Relaxed structures from a DFT study of gaseous SnOF2; name: difluorooxotin

They can include metastable forms and fragments. An ion may have rearranged or come apart. Learned potentials proposed many of the starting structures.

The neutral form of SnOF2 (2 F, 1 O and 1 Sn atoms, singlet), relaxed in ωB97X-D3(BJ):
4
pbc="F F F"
Sn 0.03 0.099 -0.137
O 0.338 1.144 -1.579
F 1.045 -0.192 1.434
F -1.414 -1.051 0.283

The cation of SnOF2 (2 F, 1 O and 1 Sn atoms, charge +1, doublet), relaxed in ωB97X-D3(BJ):
4
pbc="F F F"
Sn 0.006 0.004 0.003
O 1.286 1.435 0.131
F 0.025 -1.441 1.146
F -1.317 0.002 -1.28

The anion of SnOF2 (2 F, 1 O and 1 Sn atoms, charge -1, doublet), relaxed in ωB97X-D3(BJ):
4
pbc="F F F"
Sn -0.282 0.51 0.163
O 0.396 0.918 -1.581
F 1.181 -0.222 1.304
F -1.295 -1.206 0.113
